Relaxed crystal structures

Ca7W4O19 (C2/m), relaxed in r2SCAN:
{"group": "C2/m", "cell": {"a": 13.27, "b": 5.471, "c": 10.076, "beta": 97.18}, "sites": [["Ca", "2a", 0, 0, 0], ["Ca", "4i", 0.0884, 0, 0.6535], ["Ca", "4i", 0.2905, 0, 0.9149], ["Ca", "4i", 0.3591, 0, 0.5461], ["W", "4i", 0.1777, 0, 0.2839], ["W", "4i", 0.4646, 0, 0.1846], ["O", "2b", 0, 0.5, 0], ["O", "4i", 0.0924, 0, 0.4258], ["O", "4i", 0.2051, 0, 0.108], ["O", "4i", 0.4578, 0, 0.366], ["O", "8j", 0.0794, 0.2642, 0.2095], ["O", "8j", 0.1201, 0.2428, 0.8644], ["O", "8j", 0.2376, 0.2556, 0.6423]]}

Ca7Mo4O19 (C2/m), relaxed in r2SCAN:
{"group": "C2/m", "cell": {"a": 13.246, "b": 5.464, "c": 10.032, "beta": 97.07}, "sites": [["Ca", "2a", 0, 0, 0], ["Ca", "4i", 0.0867, 0, 0.6553], ["Ca", "4i", 0.3007, 0, 0.9183], ["Ca", "4i", 0.3607, 0, 0.5512], ["Mo", "4i", 0.1802, 0, 0.2856], ["Mo", "4i", 0.4637, 0, 0.186], ["O", "2b", 0, 0.5, 0], ["O", "4i", 0.0931, 0, 0.4264], ["O", "4i", 0.2046, 0, 0.1097], ["O", "4i", 0.4562, 0, 0.3669], ["O", "8j", 0.0789, 0.2655, 0.2109], ["O", "8j", 0.1201, 0.2444, 0.8657], ["O", "8j", 0.2367, 0.2554, 0.6418]]}

Ba7W4O19 (C2/m), relaxed in r2SCAN:
{"group": "C2/m", "cell": {"a": 14.33, "b": 5.781, "c": 10.892, "beta": 98.78}, "sites": [["Ba", "2a", 0, 0, 0], ["Ba", "4i", 0.0806, 0, 0.6655], ["Ba", "4i", 0.2943, 0, 0.9111], ["Ba", "4i", 0.3595, 0, 0.5466], ["W", "4i", 0.1729, 0, 0.2794], ["W", "4i", 0.4677, 0, 0.1787], ["O", "2b", 0, 0.5, 0], ["O", "4i", 0.1068, 0, 0.4221], ["O", "4i", 0.1898, 0, 0.1154], ["O", "4i", 0.4546, 0, 0.3457], ["O", "8j", 0.0701, 0.2611, 0.216], ["O", "8j", 0.1166, 0.2658, 0.871], ["O", "8j", 0.2472, 0.265, 0.6633]]}

Sr7Mo4O19 (C2/m), relaxed in r2SCAN:
{"group": "C2/m", "cell": {"a": 13.684, "b": 5.593, "c": 10.409, "beta": 98.12}, "sites": [["Sr", "2a", 0, 0, 0], ["Sr", "4i", 0.0802, 0, 0.6636], ["Sr", "4i", 0.2971, 0, 0.9115], ["Sr", "4i", 0.3623, 0, 0.5511], ["Mo", "4i", 0.177, 0, 0.2842], ["Mo", "4i", 0.4623, 0, 0.1814], ["O", "2b", 0, 0.5, 0], ["O", "4i", 0.1019, 0, 0.4288], ["O", "4i", 0.1934, 0, 0.1135], ["O", "4i", 0.4514, 0, 0.3564], ["O", "8j", 0.0698, 0.2607, 0.2165], ["O", "8j", 0.1232, 0.2562, 0.8716], ["O", "8j", 0.242, 0.2572, 0.6543]]}

Ba7Mo4O19 (C2/m), relaxed in r2SCAN:
{"group": "C2/m", "cell": {"a": 14.291, "b": 5.79, "c": 10.861, "beta": 98.68}, "sites": [["Ba", "2a", 0, 0, 0], ["Ba", "4i", 0.0781, 0, 0.6675], ["Ba", "4i", 0.2986, 0, 0.9103], ["Ba", "4i", 0.3613, 0, 0.5501], ["Mo", "4i", 0.1759, 0, 0.2815], ["Mo", "4i", 0.4663, 0, 0.1795], ["O", "2b", 0, 0.5, 0], ["O", "4i", 0.1081, 0, 0.4224], ["O", "4i", 0.1887, 0, 0.1174], ["O", "4i", 0.4525, 0, 0.3466], ["O", "8j", 0.0689, 0.2633, 0.2173], ["O", "8j", 0.1176, 0.2669, 0.8716], ["O", "8j", 0.2461, 0.2644, 0.6632]]}
